Relaxed structures from a DFT study of atomic Cl adsorbed on 4H-SiC(000-1), with one H on each top C atom

They can include metastable forms and reference structures, such as a clean host or a free molecule. Learned potentials proposed many of the starting structures, and made any amorphous part.

A slab (C48ClH24Si48, net moment 1 μB), relaxed in r2SCAN+rVV10 with the first 36 atoms held:
121
Lattice="10.6518 0 0 -5.3259 9.2248 0 0 0 28" pbc="T T F"
H 0 0 5
H 5.326 0 5
H 2.663 1.537 5
H 7.989 1.537 5
H 0 3.075 5
H 5.326 3.075 5
H -2.663 4.612 5
H 2.663 4.612 5
H 0 6.15 5
H 5.326 6.15 5
H -2.663 7.687 5
H 2.663 7.687 5
Si 0 0 6.491
Si 5.326 0 6.491
Si 2.663 1.537 6.491
Si 7.989 1.537 6.491
Si 0 3.075 6.491
Si 5.326 3.075 6.491
Si -2.663 4.612 6.491
Si 2.663 4.612 6.491
Si 0 6.15 6.491
Si 5.326 6.15 6.491
Si -2.663 7.687 6.491
Si 2.663 7.687 6.491
C 3.551 0 7.114
C 8.877 0 7.114
C 0.888 1.537 7.114
C 6.213 1.537 7.114
C -1.775 3.075 7.114
C 3.551 3.075 7.114
C 0.888 4.612 7.114
C 6.213 4.612 7.114
C -1.775 6.15 7.114
C 3.551 6.15 7.114
C -4.438 7.687 7.114
C 0.888 7.687 7.114
Si 3.552 0 9.006
Si 8.878 -0.001 9.006
Si 0.889 1.537 9.006
Si 6.215 1.537 9.006
Si -1.774 3.074 9.006
Si 3.552 3.075 9.006
Si 0.889 4.612 9.006
Si 6.215 4.612 9.006
Si -1.774 6.149 9.006
Si 3.552 6.15 9.006
Si -4.437 7.687 9.006
Si 0.888 7.687 9.006
C -0.001 0.001 9.639
C 5.325 0.001 9.642
C 2.663 1.539 9.64
C 7.988 1.538 9.641
C 0 3.075 9.642
C 5.326 3.075 9.641
C -2.663 4.612 9.639
C 2.662 4.613 9.641
C 0 6.15 9.641
C 5.325 6.15 9.639
C -2.663 7.688 9.639
C 2.661 7.688 9.64
Si 2.666 1.535 11.527
Si 7.992 1.536 11.527
Si 0.004 3.074 11.528
Si 5.328 3.074 11.527
Si -2.66 4.613 11.526
Si 2.667 4.611 11.528
Si 0.004 6.149 11.527
Si 5.329 6.149 11.526
Si -2.659 7.687 11.526
Si 2.668 7.686 11.526
Si -5.322 9.223 11.526
Si 0.003 9.223 11.528
C 1.776 0.002 12.152
C 7.101 0.001 12.159
C -0.889 1.54 12.158
C 4.438 1.538 12.159
C 1.775 3.076 12.159
C 7.101 3.076 12.158
C -0.888 4.613 12.158
C 4.438 4.612 12.155
C -3.55 6.15 12.151
C 1.776 6.151 12.159
C -0.886 7.687 12.156
C 4.437 7.689 12.152
Si 1.766 0.001 14.053
Si 7.097 0.003 14.057
Si 4.43 1.541 14.057
Si 9.76 1.539 14.055
Si 1.771 3.078 14.057
Si 7.095 3.083 14.055
Si -0.896 4.619 14.055
Si 4.436 4.624 14.055
Si 1.773 6.156 14.057
Si 7.091 6.164 14.052
Si -0.9 7.692 14.056
Si 4.439 7.694 14.053
C -0.003 0.005 14.637
C 5.324 0.002 14.646
C 2.659 1.538 14.646
C 7.987 1.542 14.646
C -0.003 3.078 14.647
C 5.323 3.077 14.646
C -2.667 4.619 14.646
C 2.661 4.615 14.646
C -0.001 6.153 14.646
C 5.322 6.152 14.632
C -2.664 7.692 14.634
C 2.664 7.691 14.646
H 2.647 1.519 15.747
H 7.993 1.538 15.747
H -0.002 3.07 15.747
H 5.324 3.084 15.747
H -2.677 4.636 15.746
H 2.668 4.618 15.747
H -0.006 6.155 15.747
H 5.345 6.217 15.734
H -2.725 7.709 15.736
H 2.687 7.692 15.747
H -5.306 9.202 15.742
H -0.008 9.223 15.747
Cl -4.499 7.8 17.579

A slab (C48ClH24Si48, net moment 1 μB), relaxed in r2SCAN+rVV10 with the first 36 atoms held:
121
Lattice="10.6518 0 0 -5.3259 9.2248 0 0 0 28" pbc="T T F"
H 0 0 5
H 5.326 0 5
H 2.663 1.537 5
H 7.989 1.537 5
H 0 3.075 5
H 5.326 3.075 5
H -2.663 4.612 5
H 2.663 4.612 5
H 0 6.15 5
H 5.326 6.15 5
H -2.663 7.687 5
H 2.663 7.687 5
Si 0 0 6.491
Si 5.326 0 6.491
Si 2.663 1.537 6.491
Si 7.989 1.537 6.491
Si 0 3.075 6.491
Si 5.326 3.075 6.491
Si -2.663 4.612 6.491
Si 2.663 4.612 6.491
Si 0 6.15 6.491
Si 5.326 6.15 6.491
Si -2.663 7.687 6.491
Si 2.663 7.687 6.491
C 3.551 0 7.114
C 8.877 0 7.114
C 0.888 1.537 7.114
C 6.213 1.537 7.114
C -1.775 3.075 7.114
C 3.551 3.075 7.114
C 0.888 4.612 7.114
C 6.213 4.612 7.114
C -1.775 6.15 7.114
C 3.551 6.15 7.114
C -4.438 7.687 7.114
C 0.888 7.687 7.114
Si 3.552 0.001 9.006
Si 8.878 0.002 9.006
Si 0.889 1.539 9.006
Si 6.215 1.539 9.006
Si -1.774 3.077 9.006
Si 3.552 3.076 9.006
Si 0.889 4.614 9.006
Si 6.215 4.614 9.006
Si -1.774 6.151 9.006
Si 3.552 6.151 9.006
Si -4.437 7.688 9.006
Si 0.889 7.689 9.006
C 0 -0.001 9.641
C 5.326 0 9.642
C 2.663 1.537 9.641
C 7.989 1.537 9.64
C 0 3.074 9.64
C 5.325 3.075 9.641
C -2.664 4.612 9.64
C 2.663 4.612 9.64
C 5.325 6.15 9.641
C 0 6.15 9.639
C -2.663 7.687 9.64
C 2.663 7.688 9.642
Si 0.003 0.005 11.527
Si 5.33 0.005 11.528
Si 2.666 1.542 11.527
Si 7.992 1.542 11.526
Si 0.003 3.081 11.527
Si 5.331 3.079 11.527
Si -2.658 4.617 11.527
Si 2.666 4.617 11.526
Si 0.003 6.154 11.526
Si 5.33 6.154 11.527
Si -2.66 7.692 11.526
Si 2.666 7.692 11.528
C 1.776 0.002 12.159
C 7.102 0.001 12.159
C -0.887 1.538 12.155
C 4.439 1.539 12.158
C 1.778 3.076 12.155
C 7.102 3.076 12.155
C -0.886 4.615 12.152
C 4.44 4.613 12.159
C -3.551 6.152 12.155
C 1.778 6.15 12.155
C -0.889 7.69 12.155
C 4.439 7.689 12.158
Si 7.1 -0.001 14.057
Si -0.887 1.542 14.055
Si 4.436 1.534 14.055
Si 1.767 3.075 14.054
Si 7.104 3.079 14.055
Si -0.889 4.612 14.057
Si 4.435 4.609 14.057
Si 1.769 6.145 14.054
Si 7.103 6.144 14.054
Si -0.89 7.68 14.054
Si 4.435 7.684 14.055
Si -3.553 9.221 14.057
C -0.002 0.001 14.646
C 5.326 -0.001 14.646
C 2.662 1.539 14.646
C 7.99 1.54 14.646
C 0.001 3.075 14.634
C 5.327 3.074 14.646
C -2.664 4.614 14.634
C 2.662 4.613 14.646
C 0.003 6.156 14.636
C 5.327 6.151 14.646
C -2.663 7.687 14.646
C 2.662 7.688 14.646
H -0.002 0.007 15.747
H 2.658 1.545 15.746
H 7.999 1.555 15.746
H -0.016 3.137 15.736
H 5.332 3.077 15.747
H -2.603 4.631 15.736
H 2.641 4.618 15.747
H -0.008 6.141 15.742
H 5.334 6.15 15.746
H -2.648 7.672 15.747
H 2.656 7.682 15.746
H -0.001 9.217 15.746
Cl -0.759 4.842 17.581
